Relaxed point defects in BaSrCs2Si2Te6 (C2)

Each is one defect in a periodic cell, named by the atoms that it adds and removes. Nearby atoms may have rearranged, and its site needn't be the most stable one. Unless it was free, the lattice is the bulk crystal's, which may come from another functional.

Si in place of one Sr atom (Ba4Cs8Si9Sr3Te24, charge +4), loosely relaxed in r2SCAN:
48
Lattice="-6.9254 -6.8869 9.5959 -6.9254 6.8869 9.5959 -9.2292 -6.8869 -9.5943" pbc="T T T"
Si -9.424 -7.061 -8.489
Cs -10.452 -4.234 -4.949
Te -9.705 -6.707 -2.164
Te -13.157 -9.201 -1.953
Te -9.138 -2.056 -2.038
Si -11.901 -7.208 -1.124
Te -13.724 -5.347 -1.09
Sr -8.003 -4.56 -0.112
Ba -16.087 -9.414 0.012
Ba -12.007 -2.408 -0.019
Ba -4.447 -1.913 -0.024
Si -8.117 0.01 1.131
Si -11.728 -7.116 1.194
Te -14.295 -6.528 1.355
Te -15.497 -2.673 1.42
Te -14.731 -12.281 2.029
Te -10.897 -9.277 2.045
Te -10.576 -5.068 1.992
Te -7.107 -2.133 2.008
Te -10.509 0.023 1.963
Te -2.487 0.098 2.042
Cs -13.637 -4.171 4.685
Cs -9.559 -2.66 4.684
Cs -17.581 -2.37 4.814
Cs -9.429 2.199 4.773
Cs -13.328 -9.179 4.909
Cs -5.543 -4.34 4.88
Te -12.656 -6.406 7.523
Te -16.377 -4.816 7.544
Te -20.824 -7.042 7.553
Te -8.362 -5.025 7.553
Te -11.616 -1.909 7.642
Te -12.135 2.176 7.588
Te -8.385 4.664 7.71
Te -8.219 0.729 8.189
Si -15.028 -6.768 8.363
Si -10.799 0.293 8.496
Sr -19.02 -4.81 9.533
Ba -14.878 -2.27 9.489
Si -8.057 2.94 9.592
Sr -10.933 -4.438 9.717
Si -10.91 0.156 10.805
Te -9.722 2.398 11.46
Te -13.698 -4.898 11.562
Te -13.283 0.237 11.559
Te -9.667 -1.842 11.664
Cs -12.559 -2.406 14.234
Si -13.95 -0.08 17.977

Si in place of one Sr atom (Ba4Cs8Si9Sr3Te24, charge -2), loosely relaxed in r2SCAN:
48
Lattice="-6.9254 -6.8869 9.5959 -6.9254 6.8869 9.5959 -9.2292 -6.8869 -9.5943" pbc="T T T"
Si -9.271 -6.783 -8.464
Cs -10.852 -4.579 -4.554
Te -13.204 -9.089 -1.965
Te -9.392 -6.963 -2.028
Te -9.201 -2.201 -1.982
Te -14.23 -4.652 -1.676
Si -12.06 -6.745 -1.516
Ba -12.219 -2.437 -0.071
Ba -16.095 -8.818 -0.008
Sr -8.063 -4.709 -0.025
Ba -3.827 -2.577 0.122
Si -12.068 -6.873 0.938
Si -8.035 -0.076 1.178
Te -15.212 -2.162 1.695
Te -10.94 -8.996 1.911
Te -10.743 -4.885 1.928
Te -6.885 -2.193 1.937
Te -10.45 0.022 1.945
Te -14.893 -11.715 2.013
Te -14.355 -6.728 2.04
Te -2.415 0.116 1.99
Cs -13.575 -9.324 4.744
Cs -9.544 2.574 4.737
Cs -13.436 -4.426 4.792
Cs -5.53 -4.354 4.813
Cs -17.565 -2.484 4.837
Cs -9.455 -2.329 4.793
Te -8.151 5.068 7.525
Te -20.674 -6.719 7.613
Te -16.269 -4.997 7.559
Te -8.21 -4.662 7.603
Te -12.026 -2.151 7.633
Te -8.631 0.296 7.6
Te -12.289 1.991 7.599
Te -12.556 -6.956 7.652
Si -14.971 -6.983 8.413
Si -6.918 -6.667 8.376
Si -10.961 0.013 8.466
Si -7.128 3.102 9.199
Sr -19.026 -4.576 9.608
Sr -10.949 -4.647 9.566
Ba -14.955 -2.412 9.591
Si -10.988 -0.064 10.856
Te -13.638 -4.989 11.637
Te -9.855 -2.23 11.566
Te -13.412 0 11.62
Te -9.703 1.803 11.884
Cs -12.391 -2.409 14.438

Si in place of one Sr atom (Ba4Cs8Si9Sr3Te24, charge -4), loosely relaxed in r2SCAN:
48
Lattice="-6.9254 -6.8869 9.5959 -6.9254 6.8869 9.5959 -9.2292 -6.8869 -9.5943" pbc="T T T"
Si -9.2 -6.871 -8.964
Cs -10.707 -4.491 -4.902
Te -13.401 -4.998 -2.146
Te -13.203 -9.064 -1.957
Te -9.694 -6.843 -1.992
Te -9.179 -2.176 -1.99
Si -12.11 -6.907 -1.189
Ba -12.206 -2.433 -0.128
Ba -3.915 -2.432 -0.001
Ba -16.189 -8.948 0.1
Sr -8.114 -4.654 0.062
Si -12.105 -6.89 1.211
Si -8.033 -0.049 1.176
Te -15.135 -2.149 1.667
Te -2.306 0.105 1.715
Te -14.842 -11.852 1.82
Te -10.997 -9.051 2.001
Te -10.832 -4.852 2.035
Te -6.914 -2.163 1.997
Te -10.441 0.027 1.957
Te -14.406 -6.758 2.163
Cs -17.597 -2.336 4.681
Cs -13.587 -9.462 4.764
Cs -5.546 -4.637 4.779
Cs -13.49 -4.265 4.822
Cs -9.503 2.467 4.89
Cs -9.486 -2.219 4.955
Te -16.241 -4.926 7.549
Te -12.585 -6.874 7.567
Te -20.268 -6.768 7.565
Te -8.262 -4.447 7.634
Te -12.153 -2.034 7.743
Te -12.368 1.96 7.721
Te -7.964 4.341 7.82
Te -8.716 0.237 7.853
Si -14.975 -6.94 8.396
Si -11.042 0.037 8.861
Sr -10.911 -4.571 9.508
Sr -19.007 -4.629 9.582
Ba -15.011 -2.367 9.638
Si -7.189 2.654 9.749
Si -11.088 0.072 11.356
Te -9.205 2.169 11.463
Te -13.654 -4.952 11.624
Te -9.858 -2.305 11.599
Te -13.905 0.004 11.673
Cs -12.415 -2.147 14.451
Si -13.797 0.042 17.349

Si in place of one Sr atom (Ba4Cs8Si9Sr3Te24, charge +1, atomic moments summing to 0.6 μB), loosely relaxed in r2SCAN:
48
Lattice="-6.9254 -6.8869 9.5959 -6.9254 6.8869 9.5959 -9.2292 -6.8869 -9.5943" pbc="T T T"
Cs -10.709 -4.31 -4.832
Te -13.289 -8.987 -1.97
Te -9.909 -6.607 -1.959
Te -9.228 -2.059 -1.97
Te -13.806 -4.872 -1.83
Si -12.301 -6.816 -1.138
Ba -16.149 -9.335 0
Sr -8.075 -4.511 0.001
Ba -12.128 -2.355 0.013
Ba -4.021 -2.355 -0.018
Si -12.244 -6.819 1.204
Si -16.17 -0.198 1.17
Si -8.078 0.048 1.176
Te -15.198 -2.514 1.776
Te -11.142 -8.986 1.922
Te -14.697 -6.614 1.875
Te -14.753 -12.074 2.043
Te -10.814 -4.909 2.04
Te -6.918 -2.057 1.966
Te -2.384 0.023 2.009
Te -10.478 0.094 1.974
Cs -13.656 -9.251 4.765
Cs -13.493 -4.35 4.845
Cs -5.439 -4.312 4.828
Cs -9.42 -2.362 4.826
Cs -9.581 2.541 4.752
Cs -17.546 -2.38 4.865
Te -20.686 -6.864 7.577
Te -12.597 -6.797 7.616
Te -8.312 -5.189 7.552
Te -16.255 -4.8 7.624
Te -12.264 1.976 7.554
Te -11.933 -2.1 7.67
Te -8.377 0.271 7.717
Te -7.877 4.372 7.819
Si -14.994 -6.842 8.419
Si -10.831 0.066 8.388
Sr -19.024 -4.638 9.545
Sr -10.974 -4.639 9.641
Ba -15.001 -2.134 9.596
Si -6.924 2.317 9.592
Si -10.771 0.068 10.73
Te -9.268 2.013 11.42
Te -13.741 -4.799 11.571
Te -9.782 -2.104 11.561
Te -13.162 0.274 11.553
Cs -12.451 -2.384 14.323
Si -13.823 -0.2 18.019

Si in place of one Sr atom (Ba4Cs8Si9Sr3Te24, charge +3, atomic moments summing to 0.5 μB), loosely relaxed in r2SCAN:
48
Lattice="-6.9254 -6.8869 9.5959 -6.9254 6.8869 9.5959 -9.2292 -6.8869 -9.5943" pbc="T T T"
Si -9.35 -6.995 -8.438
Cs -10.515 -4.178 -4.98
Te -9.821 -6.581 -2.127
Te -9.282 -2.033 -1.99
Te -13.15 -9.14 -1.947
Si -12.009 -7.102 -1.076
Te -13.964 -5.295 -0.937
Sr -8.041 -4.483 -0.071
Ba -4.199 -2.15 -0.002
Ba -12.109 -2.399 0.108
Si -11.802 -7.041 1.246
Si -8.105 0.046 1.151
Te -14.371 -6.578 1.492
Te -15.395 -2.482 1.648
Te -14.766 -12.042 1.981
Te -6.988 -2.064 1.975
Te -10.493 0.051 2.002
Te -2.461 0.145 2.017
Te -10.96 -9.207 2.069
Te -10.607 -5.019 2.068
Cs -13.559 -4.234 4.783
Cs -9.439 -2.435 4.785
Cs -17.588 -2.33 4.808
Cs -9.493 2.381 4.76
Cs -13.501 -9.312 4.893
Cs -5.477 -4.35 4.859
Te -8.354 -5.121 7.491
Te -20.746 -7 7.585
Te -12.652 -6.67 7.569
Te -16.312 -4.784 7.576
Te -11.887 -2.008 7.607
Te -12.243 2.083 7.553
Te -8.132 4.551 7.72
Te -8.372 0.467 7.85
Si -15.045 -6.805 8.389
Si -10.863 0.163 8.357
Sr -19 -4.764 9.547
Ba -6.931 -2.47 9.472
Ba -14.946 -2.161 9.532
Si -7.632 2.697 9.509
Sr -10.997 -4.539 9.615
Si -10.844 0.117 10.683
Te -9.412 2.174 11.39
Te -13.74 -4.814 11.541
Te -9.743 -1.976 11.523
Te -13.204 0.31 11.517
Cs -12.531 -2.322 14.203
Si -13.885 -0.106 18.014

Si in place of one Sr atom (Ba4Cs8Si9Sr3Te24, charge -1, atomic moments summing to 0.3 μB), loosely relaxed in r2SCAN:
48
Lattice="-6.9254 -6.8869 9.5959 -6.9254 6.8869 9.5959 -9.2292 -6.8869 -9.5943" pbc="T T T"
Si -9.278 -6.705 -8.422
Cs -10.71 -4.373 -4.803
Te -13.429 -5.027 -2.107
Te -9.66 -6.857 -2.031
Te -9.275 -2.151 -1.962
Te -13.205 -9.086 -1.939
Si -12.064 -6.939 -1.225
Si -15.794 -3.729 -0.24
Ba -12.257 -2.471 -0.055
Sr -8.082 -4.624 -0.036
Ba -3.904 -2.524 0.083
Si -12.081 -6.898 1.153
Si -8.076 -0.049 1.169
Te -6.906 -2.154 1.938
Te -15.162 -2.02 1.864
Te -14.896 -11.617 2.001
Te -10.978 -9.033 1.987
Te -14.413 -6.626 1.986
Te -10.722 -4.929 1.99
Te -10.487 0.007 1.953
Te -2.444 0.134 1.96
Cs -13.633 -9.264 4.77
Cs -13.518 -4.376 4.81
Cs -5.587 -4.378 4.786
Cs -17.655 -2.51 4.775
Cs -9.539 -2.417 4.777
Cs -9.571 2.521 4.782
Te -8.673 0.177 7.536
Te -12.583 -6.928 7.64
Te -20.645 -6.729 7.607
Te -16.308 -4.957 7.571
Te -8.228 -4.741 7.615
Te -12.146 -2.148 7.617
Te -12.336 1.978 7.571
Te -7.932 4.853 7.765
Si -15.001 -6.95 8.407
Si -6.875 -6.697 8.415
Si -11 -0.015 8.41
Sr -11.002 -4.638 9.545
Sr -19.031 -4.622 9.633
Ba -15.026 -2.369 9.585
Ba -6.935 -1.968 9.599
Si -11.028 -0.029 10.798
Te -9.91 -2.198 11.512
Te -13.695 -4.943 11.605
Te -13.453 0.038 11.574
Te -9.696 1.84 11.766
Cs -12.387 -2.438 14.397

Si in place of one Sr atom (Ba4Cs8Si9Sr3Te24, charge -3, atomic moments summing to 0.4 μB), relaxed in r2SCAN:
48
Lattice="-6.9254 -6.8869 9.5959 -6.9254 6.8869 9.5959 -9.2292 -6.8869 -9.5943" pbc="T T T"
Si -9.235 -6.901 -8.927
Cs -10.704 -4.463 -4.858
Te -13.425 -4.986 -2.071
Te -9.685 -6.818 -1.969
Te -9.192 -2.143 -1.956
Te -13.182 -9.049 -1.928
Si -12.099 -6.889 -1.158
Ba -12.218 -2.425 -0.052
Sr -8.083 -4.612 0.043
Ba -3.969 -2.398 0.008
Ba -16.155 -8.988 0.098
Si -12.081 -6.885 1.231
Si -8.037 -0.028 1.194
Te -15.231 -2.237 1.665
Te -14.845 -11.897 1.843
Te -2.339 0.121 1.757
Te -10.953 -9.042 2.001
Te -6.913 -2.145 2.007
Te -10.443 0.04 1.974
Te -14.399 -6.746 2.138
Te -10.75 -4.882 2.053
Cs -17.622 -2.373 4.707
Cs -13.596 -9.41 4.751
Cs -13.49 -4.286 4.794
Cs -5.551 -4.524 4.927
Cs -9.47 -2.259 4.912
Cs -9.525 2.485 4.857
Te -12.584 -6.853 7.582
Te -20.308 -6.795 7.597
Te -16.216 -4.874 7.594
Te -12.353 1.967 7.638
Te -8.288 -4.47 7.668
Te -12.163 -2.062 7.657
Te -8.644 0.223 7.758
Te -8.025 4.311 7.841
Si -14.972 -6.912 8.418
Si -11.002 0.017 8.59
Sr -10.928 -4.567 9.521
Sr -19.001 -4.639 9.595
Ba -14.976 -2.309 9.662
Si -7.284 2.59 9.727
Si -11.02 0.02 11
Te -9.4 2.051 11.499
Te -13.654 -4.92 11.624
Te -9.888 -2.226 11.614
Te -13.579 0.093 11.654
Cs -12.439 -2.268 14.549
Si -13.831 0.014 17.39

Si in place of one Te atom (Ba4Cs8Si9Sr4Te23, charge +2), loosely relaxed in r2SCAN:
48
Lattice="-6.9254 -6.8869 9.5959 -6.9254 6.8869 9.5959 -9.2292 -6.8869 -9.5943" pbc="T T T"
Si -9.376 -6.582 -8.582
Cs -10.596 -4.372 -4.751
Te -9.711 -6.854 -1.975
Te -13.398 -4.95 -2.018
Te -9.115 -2.175 -1.971
Te -13.266 -9.048 -1.947
Si -12.095 -6.943 -1.156
Sr -16.075 -4.841 -0.012
Sr -8.005 -4.706 -0.006
Ba -11.882 -2.529 0.002
Ba -16.129 -9.264 0.077
Si -15.234 -1.635 0.098
Ba -4.132 -2.389 0.222
Si -12.071 -6.936 1.205
Si -8.108 -0.032 1.199
Te -10.54 0.108 1.91
Te -10.972 -9.058 2.008
Te -7.087 -2.187 2.02
Te -14.728 -11.871 2.1
Te -14.455 -6.802 2.054
Te -10.706 -4.995 2.069
Te -2.383 0.077 2.093
Cs -9.742 -2.16 4.673
Cs -5.511 -4.298 4.781
Cs -9.54 2.454 4.813
Cs -13.475 -9.344 4.851
Cs -13.375 -4.528 4.937
Cs -17.545 -2.493 4.889
Te -8.563 -4.544 7.247
Te -16.256 -4.939 7.593
Te -8.517 0.046 7.606
Te -12.18 1.988 7.639
Te -12.535 -6.867 7.725
Te -12.092 -2.11 7.696
Te -20.945 -6.907 7.926
Te -8.022 4.976 7.947
Si -7.321 -6.322 8.331
Si -14.96 -6.927 8.445
Si -10.902 -0.019 8.468
Sr -18.969 -4.571 9.602
Sr -11.032 -4.589 9.691
Ba -14.973 -2.335 9.665
Si -10.863 -0.018 10.827
Te -9.785 -2.157 11.628
Te -13.251 0.092 11.645
Te -13.714 -4.963 11.677
Te -9.512 1.961 11.681
Cs -12.409 -2.524 14.392

Si in place of one Te atom (Ba4Cs8Si9Sr4Te23, charge +4), loosely relaxed in r2SCAN:
48
Lattice="-6.9254 -6.8869 9.5959 -6.9254 6.8869 9.5959 -9.2292 -6.8869 -9.5943" pbc="T T T"
Si -9.708 -7.045 -8.545
Cs -10.598 -4.223 -4.678
Te -13.296 -8.84 -1.985
Te -9.653 -6.758 -2.003
Te -13.293 -4.775 -2.019
Te -9.269 -2.039 -1.934
Si -12.031 -6.795 -1.168
Sr -7.947 -4.601 -0.057
Ba -16.127 -9.123 -0.001
Ba -11.955 -2.517 0.217
Ba -3.924 -2.454 0.227
Si -7.139 0.042 0.814
Si -12.075 -6.848 1.187
Si -14.315 0.06 1.191
Te -15.31 -2.287 1.791
Te -11.052 -9.024 1.973
Te -14.474 -6.678 1.963
Te -6.938 -2.104 1.985
Te -10.588 -5.014 2.107
Te -2.578 0.303 2.197
Te -12.238 0.477 2.391
Cs -9.668 -2.369 4.742
Cs -9.587 2.325 4.675
Cs -13.385 -4.461 4.878
Cs -5.355 -4.294 4.851
Cs -17.585 -2.311 4.877
Cs -13.383 -9.126 4.959
Te -8.275 4.669 7.395
Te -8.313 -4.836 7.538
Te -8.561 -0.065 7.492
Te -16.131 -4.706 7.557
Te -12.191 -1.989 7.628
Te -12.137 2.095 7.614
Te -12.592 -6.847 8.024
Te -20.898 -6.835 8.216
Si -7.379 -6.995 8.296
Si -15.167 -6.81 8.408
Si -10.919 0.036 8.429
Sr -6.912 2.118 9.291
Sr -18.807 -4.329 9.355
Sr -10.961 -4.357 9.608
Ba -14.94 -2.095 9.766
Si -10.801 0.068 10.793
Te -9.724 -2.073 11.601
Te -13.174 0.259 11.647
Te -13.582 -4.794 11.665
Te -9.34 1.94 11.659
Cs -12.316 -2.339 14.41

Si in place of one Te atom (Ba4Cs8Si9Sr4Te23, charge -2), loosely relaxed in r2SCAN:
48
Lattice="-6.9254 -6.8869 9.5959 -6.9254 6.8869 9.5959 -9.2292 -6.8869 -9.5943" pbc="T T T"
Si -9.239 -6.88 -8.422
Cs -10.661 -4.344 -4.753
Te -9.692 -6.807 -1.955
Te -13.388 -4.865 -1.978
Te -9.179 -2.136 -2.003
Te -13.195 -9.025 -1.936
Si -12.099 -6.878 -1.169
Ba -16.121 -9.225 -0.02
Sr -16.132 -4.582 -0.02
Sr -8.063 -4.557 0.029
Ba -4.084 -2.284 0.003
Ba -11.997 -2.162 0.116
Si -12.099 -6.879 1.191
Si -8.457 0.038 1.3
Te -6.936 -2.099 1.914
Te -14.86 -11.78 2.019
Te -11.013 -9.022 1.972
Te -14.508 -6.781 1.991
Te -10.781 -4.898 2.029
Te -15.062 -2.127 1.972
Si -10.584 0.14 1.978
Te -2.392 0.101 2.018
Cs -9.565 -2.223 4.618
Cs -9.495 2.366 4.618
Cs -5.546 -4.305 4.748
Cs -13.51 -9.303 4.825
Cs -13.503 -4.353 4.808
Cs -17.589 -2.446 4.83
Te -16.306 -4.903 7.497
Te -20.717 -6.782 7.571
Te -12.602 -6.779 7.607
Te -8.263 -4.887 7.568
Te -12.074 -2.12 7.631
Te -8.561 0.102 7.609
Te -12.274 1.987 7.582
Te -8.064 4.762 7.605
Si -10.96 0.004 8.413
Si -15.034 -6.881 8.536
Sr -10.999 -4.62 9.611
Ba -15.008 -2.436 9.637
Sr -18.928 -4.717 9.662
Si -10.943 0 10.773
Te -13.625 -4.924 11.592
Te -9.795 -2.109 11.564
Te -13.34 0.068 11.571
Te -9.627 1.994 11.598
Cs -12.432 -2.489 14.35
Si -13.87 0.005 17.995

Si in place of one Te atom (Ba4Cs8Si9Sr4Te23, charge -4), loosely relaxed in r2SCAN:
48
Lattice="-6.9254 -6.8869 9.5959 -6.9254 6.8869 9.5959 -9.2292 -6.8869 -9.5943" pbc="T T T"
Si -9.292 -6.88 -7.815
Cs -10.58 -4.51 -4.985
Te -13.363 -4.884 -2.053
Te -9.201 -2.146 -2.074
Te -13.135 -9.035 -1.996
Te -9.657 -6.772 -2.025
Si -12.065 -6.88 -1.234
Ba -16.102 -9.253 -0.05
Sr -16.086 -4.599 0.008
Sr -8.066 -4.531 -0.021
Ba -4.091 -2.274 0.009
Ba -12.029 -2.149 0.08
Si -12.048 -6.874 1.134
Si -8.54 0.031 1.287
Te -10.87 -8.953 1.939
Te -14.444 -6.842 1.937
Te -14.851 -2.402 1.949
Te -7.002 -2.115 1.907
Te -14.686 -11.472 1.993
Te -10.744 -4.881 1.964
Si -10.635 0.098 2.037
Te -2.903 0.088 2.042
Cs -17.535 -2.258 4.612
Cs -9.588 -2.252 4.606
Cs -9.54 2.391 4.621
Cs -13.454 -9.278 4.785
Cs -13.491 -4.418 4.775
Cs -5.578 -4.345 4.802
Te -16.355 -4.892 7.465
Te -12.284 1.971 7.545
Te -12.669 -6.78 7.606
Te -12.057 -2.12 7.586
Te -8.559 0.114 7.581
Te -8.296 -4.947 7.731
Te -20.815 -6.728 7.759
Te -8.019 4.781 7.768
Si -10.951 0.004 8.392
Si -15.098 -6.883 8.51
Ba -14.991 -2.405 9.519
Sr -11.056 -4.636 9.646
Sr -18.935 -4.695 9.722
Si -10.947 0.005 10.759
Te -13.357 0.068 11.537
Te -13.777 -4.844 11.562
Te -9.81 -2.102 11.551
Te -9.641 1.99 11.602
Cs -12.44 -2.442 14.416
Si -13.914 0.009 18.469

Si in place of one Te atom (Ba4Cs8Si9Sr4Te23, charge +1, atomic moments summing to 0.5 μB), loosely relaxed in r2SCAN:
48
Lattice="-6.9254 -6.8869 9.5959 -6.9254 6.8869 9.5959 -9.2292 -6.8869 -9.5943" pbc="T T T"
Si -9.37 -6.567 -8.764
Cs -10.606 -4.389 -4.763
Te -9.693 -6.855 -1.963
Te -13.392 -4.969 -2.014
Te -9.108 -2.181 -1.963
Te -13.246 -9.055 -1.94
Si -12.083 -6.949 -1.151
Sr -16.096 -4.821 -0.018
Sr -8.003 -4.687 0.016
Ba -11.893 -2.507 0.004
Ba -16.149 -9.277 0.073
Si -15.211 -1.641 0.075
Ba -4.078 -2.381 0.232
Si -12.074 -6.935 1.213
Si -8.078 -0.031 1.218
Te -10.501 0.128 1.935
Te -14.759 -11.866 2.041
Te -10.98 -9.061 2.016
Te -7.044 -2.182 2.045
Te -2.355 0.115 2.012
Te -14.46 -6.793 2.051
Te -10.706 -4.994 2.073
Cs -9.757 -2.139 4.667
Cs -13.51 -9.379 4.829
Cs -13.339 -4.546 4.945
Cs -5.571 -4.392 4.88
Cs -17.553 -2.468 4.853
Cs -9.503 2.494 4.856
Te -8.664 -4.381 7.311
Te -16.244 -4.94 7.6
Te -8.551 0.041 7.628
Te -12.533 -6.906 7.725
Te -12.168 -2.064 7.695
Te -12.192 2.018 7.658
Te -20.75 -6.97 7.958
Te -7.999 4.833 7.978
Si -7.291 -6.32 8.099
Si -14.953 -6.933 8.457
Si -10.935 -0.007 8.48
Sr -18.988 -4.605 9.607
Sr -11.036 -4.583 9.661
Ba -14.995 -2.352 9.689
Si -10.895 -0.028 10.842
Te -9.82 -2.166 11.636
Te -13.692 -4.951 11.69
Te -13.286 0.08 11.657
Te -9.538 1.931 11.713
Cs -12.404 -2.454 14.474

Te in place of one Cs atom (Ba4Cs7Si8Sr4Te25, charge +1), loosely relaxed in r2SCAN:
48
Lattice="-6.9254 -6.8869 9.5959 -6.9254 6.8869 9.5959 -9.2292 -6.8869 -9.5943" pbc="T T T"
Si -9.279 -6.887 -8.504
Te -11.089 -3.267 -3.402
Te -13.264 -8.842 -2.07
Te -12.958 -4.825 -2.051
Te -9.472 -6.955 -2.032
Te -8.95 -2.313 -1.841
Si -11.797 -7.011 -1.19
Ba -4.073 -2.281 -0.002
Sr -8.005 -4.864 0.116
Ba -12.148 -2.125 0.158
Si -12.03 -6.875 1.147
Si -8.12 0.028 1.211
Te -14.46 -6.731 1.788
Te -14.805 -11.856 1.887
Te -7.083 -2.169 1.872
Te -15.105 -2.149 1.889
Te -2.411 0.189 1.921
Te -11.014 -9.02 1.98
Te -10.78 -4.863 1.977
Te -10.494 0.276 2.006
Cs -13.834 -9.534 4.594
Cs -13.637 -4.356 4.718
Cs -17.657 -2.172 4.685
Cs -5.515 -4.375 4.751
Cs -9.568 -2.371 4.791
Cs -9.544 2.609 4.836
Te -12.779 -6.862 7.508
Te -20.719 -6.781 7.547
Te -16.463 -4.91 7.462
Te -8.281 -4.904 7.487
Te -12.142 -2.132 7.61
Te -8.595 0.086 7.588
Te -12.297 1.984 7.601
Te -8.068 4.754 7.565
Si -15.086 -6.711 8.45
Si -10.995 -0.018 8.418
Sr -10.943 -4.597 9.536
Sr -19.13 -4.517 9.498
Ba -6.959 -2.361 9.571
Sr -7.086 2.315 9.604
Ba -14.974 -2.484 9.676
Si -10.943 -0.068 10.777
Te -9.792 -2.161 11.564
Te -9.708 1.985 11.605
Te -13.587 -5.008 11.658
Te -13.324 -0.054 11.653
Cs -12.324 -2.476 14.382
Si -13.887 0.003 17.936

Te in place of one Cs atom (Ba4Cs7Si8Sr4Te25, charge +3), loosely relaxed in r2SCAN:
48
Lattice="-6.9254 -6.8869 9.5959 -6.9254 6.8869 9.5959 -9.2292 -6.8869 -9.5943" pbc="T T T"
Si -9.089 -6.79 -8.165
Te -10.197 -5.24 -4.542
Te -12.558 -4.986 -2.965
Te -9.475 -7.115 -2.236
Te -13.339 -8.937 -2.064
Te -9.282 -2.159 -2.081
Si -11.928 -6.999 -1.438
Sr -8.061 -4.636 -0.159
Ba -4.271 -2.291 0.022
Ba -12.115 -2.21 -0.037
Ba -16.189 -9.127 0.192
Si -11.995 -6.685 0.922
Si -8.143 -0.069 1.137
Te -14.383 -6.499 1.664
Te -10.999 -8.841 1.754
Te -10.696 -4.773 1.83
Te -7.136 -2.222 1.952
Te -15.053 -2.124 2.047
Te -10.513 0.206 1.958
Te -14.674 -11.744 2.276
Te -2.104 0.429 2.765
Cs -13.663 -9.048 4.712
Cs -5.784 -4.435 4.832
Cs -13.461 -4.334 4.775
Cs -17.667 -2.886 4.805
Cs -9.536 2.625 4.819
Cs -9.589 -2.241 4.85
Te -12.288 2.075 7.506
Te -12.647 -6.755 7.594
Te -16.36 -4.959 7.589
Te -12.215 -2.005 7.575
Te -8.612 0.133 7.708
Te -20.857 -6.694 7.804
Te -8.323 -4.78 7.804
Te -8.178 4.905 7.84
Si -15.045 -6.953 8.366
Si -11.044 0.071 8.421
Si -7.069 -6.768 8.659
Sr -11.085 -4.435 9.512
Sr -19.042 -4.511 9.551
Ba -14.896 -2.594 9.727
Sr -7.315 2.401 9.786
Si -11.139 -0.022 10.77
Te -13.543 0.061 11.526
Te -9.958 -2.094 11.595
Te -13.565 -5.129 11.665
Te -9.946 2.018 11.676
Cs -12.449 -2.26 14.436

Te in place of one Cs atom (Ba4Cs7Si8Sr4Te25, charge -1), relaxed in r2SCAN:
48
Lattice="-6.9254 -6.8869 9.5959 -6.9254 6.8869 9.5959 -9.2292 -6.8869 -9.5943" pbc="T T T"
Si -9.221 -6.961 -8.437
Te -9.72 -6.86 -1.928
Te -13.36 -4.914 -1.855
Te -9.409 -2.054 -1.934
Te -13.361 -9.004 -1.787
Si -12.09 -6.926 -1.069
Sr -8.133 -4.566 -0.091
Sr -16.121 -4.714 -0.029
Ba -3.964 -2.318 -0.025
Ba -12.188 -2.334 0.185
Ba -16.191 -9.332 0.456
Si -8.022 -0.028 1.178
Si -12.073 -6.92 1.278
Te -6.915 -2.174 1.936
Te -2.384 0.217 1.905
Te -14.617 -12.055 1.984
Te -15.214 -2.269 2.008
Te -10.394 0.114 2.038
Te -11.054 -9.093 2.081
Te -14.451 -6.77 2.09
Te -10.702 -4.95 2.092
Te -17.784 -8.838 3.857
Cs -14.029 -9.566 4.756
Cs -13.552 -4.354 4.832
Cs -9.469 -2.461 4.835
Cs -17.779 -2.162 4.835
Cs -9.35 2.516 4.81
Cs -5.372 -4.381 4.876
Te -12.686 -6.969 7.501
Te -12.275 2.039 7.492
Te -20.631 -6.903 7.587
Te -8.122 -4.89 7.621
Te -16.243 -4.824 7.63
Te -7.99 4.71 7.581
Te -12.163 -2.102 7.679
Te -8.591 -0.032 7.683
Si -15.055 -6.917 8.418
Si -11.019 0.052 8.371
Sr -10.994 -4.79 9.348
Sr -18.992 -4.653 9.552
Ba -15.04 -2.295 9.742
Si -11.108 0.165 10.71
Te -10.198 -2.192 11.283
Te -13.56 -4.956 11.551
Te -13.439 0.218 11.631
Te -9.615 1.951 11.59
Cs -12.131 -2.702 14.496
Si -13.79 -0.067 17.997

Te in place of one Cs atom (Ba4Cs7Si8Sr4Te25, charge -3), relaxed in r2SCAN:
48
Lattice="-6.9254 -6.8869 9.5959 -6.9254 6.8869 9.5959 -9.2292 -6.8869 -9.5943" pbc="T T T"
Te -10.934 -4.149 -5.036
Cs -10.678 -7.925 -4.844
Te -13.111 -9.036 -1.931
Te -13.653 -5.049 -1.796
Te -9.102 -2.074 -1.763
Te -9.746 -6.539 -1.616
Si -12.164 -6.875 -1
Ba -4.061 -2.384 -0.279
Ba -12.11 -2.426 -0.119
Sr -8.01 -4.526 0.256
Si -16.108 -0.066 0.94
Si -12.214 -6.927 1.341
Si -8.006 0.084 1.276
Te -2.388 -0.026 1.488
Te -14.755 -11.892 1.703
Te -15.018 -2.131 1.913
Te -10.441 0.039 2.006
Te -11.116 -9.076 2.075
Te -14.617 -6.855 2.116
Te -6.774 -1.989 2.072
Te -10.91 -4.9 2.16
Cs -14.402 -9.764 4.676
Cs -13.757 -4.357 4.829
Cs -5.276 -4.387 4.757
Cs -9.505 -2.436 4.829
Cs -9.65 2.595 4.792
Te -20.571 -6.856 7.44
Te -12.511 1.976 7.417
Te -8.164 -4.922 7.465
Te -7.939 4.662 7.461
Te -12.577 -6.641 7.647
Te -12.139 -2.119 7.632
Te -8.653 0.159 7.565
Te -16.271 -4.858 7.655
Si -11.082 0.086 8.398
Si -14.933 -6.826 8.529
Sr -18.98 -4.677 9.536
Ba -6.94 -2.313 9.567
Sr -10.91 -4.452 9.71
Ba -15.057 -2.232 9.677
Sr -7.031 2.256 9.702
Si -10.85 -0.106 10.733
Te -9.745 2.097 11.514
Te -13.281 0.025 11.623
Te -13.71 -4.764 11.708
Te -9.566 -2.225 11.844
Cs -12 -2.777 14.46
Si -13.757 -0.074 17.798
